Relaxed structures from a DFT study of PF2 adsorbed on Ni-terminated δ-Ni2Si(100) (axes b < a < c)

They can include metastable forms and reference structures, such as a clean host or a free molecule. Learned potentials proposed many of the starting structures, and made any amorphous part.

A slab (F2Ni48PSi24), relaxed in rev-vdW-DF2 with the first 32 atoms held:
75
Lattice="10.2355 0 0 -0.551 10.2207 0 0 0 22.5" pbc="T T F"
Ni 0.311 1.679 6
Ni 7.85 4.234 6
Ni 5.154 6.789 6
Ni 2.457 9.344 6
Ni 4.737 0.949 6.646
Ni 2.041 3.504 6.646
Ni 9.58 6.059 6.646
Ni 6.883 8.614 6.646
Si 9.008 0.055 6.872
Si 6.311 2.61 6.872
Si 3.615 5.165 6.872
Si 0.918 7.72 6.872
Si 2.542 1.332 7.232
Si -0.155 3.887 7.232
Si 7.384 6.443 7.232
Si 4.687 8.998 7.232
Ni 8.507 2.226 7.459
Ni 5.81 4.782 7.459
Ni 3.114 7.337 7.459
Ni 0.417 9.892 7.459
Ni 6.777 0.401 8.104
Ni 4.081 2.956 8.104
Ni 1.384 5.511 8.104
Ni 8.923 8.067 8.104
Ni 0.762 2.154 8.508
Ni 8.3 4.709 8.508
Ni 5.604 7.264 8.508
Ni 2.907 9.819 8.508
Ni 9.268 0.329 9.154
Ni 6.571 2.884 9.154
Ni 3.874 5.439 9.154
Ni 1.178 7.994 9.154
Si 2.289 3.766 9.239
Si 7.143 8.889 9.346
Si 5.001 1.217 9.36
Si 9.833 6.337 9.36
Si 8.728 2.462 9.796
Si 6.042 5.019 9.788
Si 3.338 7.581 9.788
Si 0.64 10.125 9.796
Ni 2.775 1.57 9.911
Ni 0.07 4.133 9.911
Ni 7.619 6.692 9.932
Ni 4.924 9.246 9.932
Ni 7.192 0.839 10.544
Ni 4.521 3.366 10.545
Ni 1.769 5.973 10.545
Ni 9.338 8.504 10.544
Ni 7.892 4.292 11.035
Ni 5.195 6.833 11.044
Ni 2.512 9.389 11.035
Ni 0.334 1.703 11.082
Ni 2.023 3.486 11.419
Ni 4.696 0.956 11.604
Ni 9.589 6.018 11.603
Ni 6.868 8.598 11.575
Si 3.612 5.163 11.938
Si 2.507 1.318 12.239
Ni 8.445 2.213 12.223
Si -0.167 3.852 12.239
Ni 5.806 4.744 12.249
Ni 3.076 7.33 12.249
Ni 0.407 9.83 12.223
Si 6.196 2.529 12.347
Si 7.377 6.428 12.258
Si 0.843 7.6 12.347
Si 4.673 8.989 12.258
Si 8.404 10.219 12.268
Ni 6.746 0.357 12.907
Ni 3.922 3.013 12.949
Ni 1.449 5.356 12.949
Ni 8.88 8.033 12.907
P 2.627 4.123 14.307
F 1.753 3.2 15.294
F 3.393 4.931 15.464

A slab (F2Ni48PSi24), relaxed in rev-vdW-DF2 with the first 32 atoms held:
75
Lattice="10.2355 0 0 -0.551 10.2207 0 0 0 22.5" pbc="T T F"
Ni 0.311 1.679 6
Ni 7.85 4.234 6
Ni 5.154 6.789 6
Ni 2.457 9.344 6
Ni 4.737 0.949 6.646
Ni 2.041 3.504 6.646
Ni 9.58 6.059 6.646
Ni 6.883 8.614 6.646
Si 9.008 0.055 6.872
Si 6.311 2.61 6.872
Si 3.615 5.165 6.872
Si 0.918 7.72 6.872
Si 2.542 1.332 7.232
Si -0.155 3.887 7.232
Si 7.384 6.443 7.232
Si 4.687 8.998 7.232
Ni 8.507 2.226 7.459
Ni 5.81 4.782 7.459
Ni 3.114 7.337 7.459
Ni 0.417 9.892 7.459
Ni 6.777 0.401 8.104
Ni 4.081 2.956 8.104
Ni 1.384 5.511 8.104
Ni 8.923 8.067 8.104
Ni 0.762 2.154 8.508
Ni 8.3 4.709 8.508
Ni 5.604 7.264 8.508
Ni 2.907 9.819 8.508
Ni 9.268 0.329 9.154
Ni 6.571 2.884 9.154
Ni 3.874 5.439 9.154
Ni 1.178 7.994 9.154
Si 9.828 6.321 9.24
Si 4.997 1.223 9.347
Si 2.305 3.772 9.36
Si 7.137 8.892 9.36
Si 8.73 2.46 9.796
Si 6.031 5.017 9.796
Si 3.346 7.574 9.788
Si 0.642 10.136 9.788
Ni 2.778 1.581 9.932
Ni 0.079 4.125 9.911
Ni 7.609 6.688 9.911
Ni 4.923 9.247 9.932
Ni 7.192 0.839 10.543
Ni 4.496 3.394 10.544
Ni 1.824 5.922 10.544
Ni 9.309 8.528 10.544
Ni 0.366 1.723 11.035
Ni 5.195 6.846 11.035
Ni 2.499 9.389 11.044
Ni 7.873 4.258 11.081
Ni 9.562 6.041 11.421
Ni 4.722 0.933 11.576
Ni 2 3.511 11.603
Ni 6.892 8.574 11.603
Si 0.916 7.718 11.94
Ni 8.496 2.165 12.223
Si -0.189 3.872 12.238
Ni 5.75 4.768 12.224
Si 7.371 6.408 12.238
Ni 3.109 7.3 12.25
Ni 0.38 9.886 12.25
Si 2.528 1.325 12.259
Si 6.258 2.553 12.269
Si 3.5 5.085 12.344
Si 4.68 8.984 12.259
Si 8.383 10.157 12.344
Ni 6.736 0.367 12.907
Ni 4.049 2.913 12.907
Ni 1.226 5.567 12.949
Ni 8.987 7.912 12.948
P -0.075 6.672 14.305
F 9.279 5.742 15.278
F 0.683 7.473 15.472

A slab (F2Ni48PSi24), relaxed in rev-vdW-DF2 with the first 32 atoms held:
75
Lattice="10.2355 0 0 -0.551 10.2207 0 0 0 22.5" pbc="T T F"
Ni 0.311 1.679 6
Ni 7.85 4.234 6
Ni 5.154 6.789 6
Ni 2.457 9.344 6
Ni 4.737 0.949 6.646
Ni 2.041 3.504 6.646
Ni 9.58 6.059 6.646
Ni 6.883 8.614 6.646
Si 9.008 0.055 6.872
Si 6.311 2.61 6.872
Si 3.615 5.165 6.872
Si 0.918 7.72 6.872
Si 2.542 1.332 7.232
Si -0.155 3.887 7.232
Si 7.384 6.443 7.232
Si 4.687 8.998 7.232
Ni 8.507 2.226 7.459
Ni 5.81 4.782 7.459
Ni 3.114 7.337 7.459
Ni 0.417 9.892 7.459
Ni 6.777 0.401 8.104
Ni 4.081 2.956 8.104
Ni 1.384 5.511 8.104
Ni 8.923 8.067 8.104
Ni 0.762 2.154 8.508
Ni 8.3 4.709 8.508
Ni 5.604 7.264 8.508
Ni 2.907 9.819 8.508
Ni 9.268 0.329 9.154
Ni 6.571 2.884 9.154
Ni 3.874 5.439 9.154
Ni 1.178 7.994 9.154
Si 9.84 6.326 9.334
Si 7.136 8.888 9.333
Si 4.985 1.228 9.362
Si 2.307 3.766 9.362
Si 0.66 10.149 9.736
Si 8.736 2.475 9.785
Si 6.042 5.026 9.788
Si 3.349 7.579 9.785
Ni 0.082 4.129 9.938
Ni 7.63 6.703 9.931
Ni 4.915 9.248 9.938
Ni 2.771 1.575 9.973
Ni 7.162 0.869 10.524
Ni 4.502 3.401 10.542
Ni 1.83 5.921 10.524
Ni 9.39 8.56 10.582
Ni 7.89 4.297 11.04
Ni 5.215 6.832 11.04
Ni 0.339 1.647 11.058
Ni 2.423 9.37 11.059
Ni 4.697 0.902 11.598
Ni 1.996 3.461 11.599
Ni 9.54 6.057 11.566
Ni 6.883 8.575 11.565
Si 8.937 0.024 12.041
Si 0.891 7.648 12.042
Ni 8.46 2.227 12.202
Ni 5.783 4.753 12.221
Ni 3.116 7.29 12.201
Si 2.51 1.299 12.328
Si 6.221 2.529 12.288
Si -0.181 3.878 12.27
Si 3.539 5.071 12.287
Si 7.37 6.429 12.294
Si 4.679 8.97 12.27
Ni 0.391 9.866 12.493
Ni 6.767 0.35 12.873
Ni 4.038 2.911 12.906
Ni 1.334 5.498 12.873
Ni 8.905 8.048 12.973
P -0.266 9.175 14.418
F 9.898 0.032 15.42
F 0.847 8.617 15.42
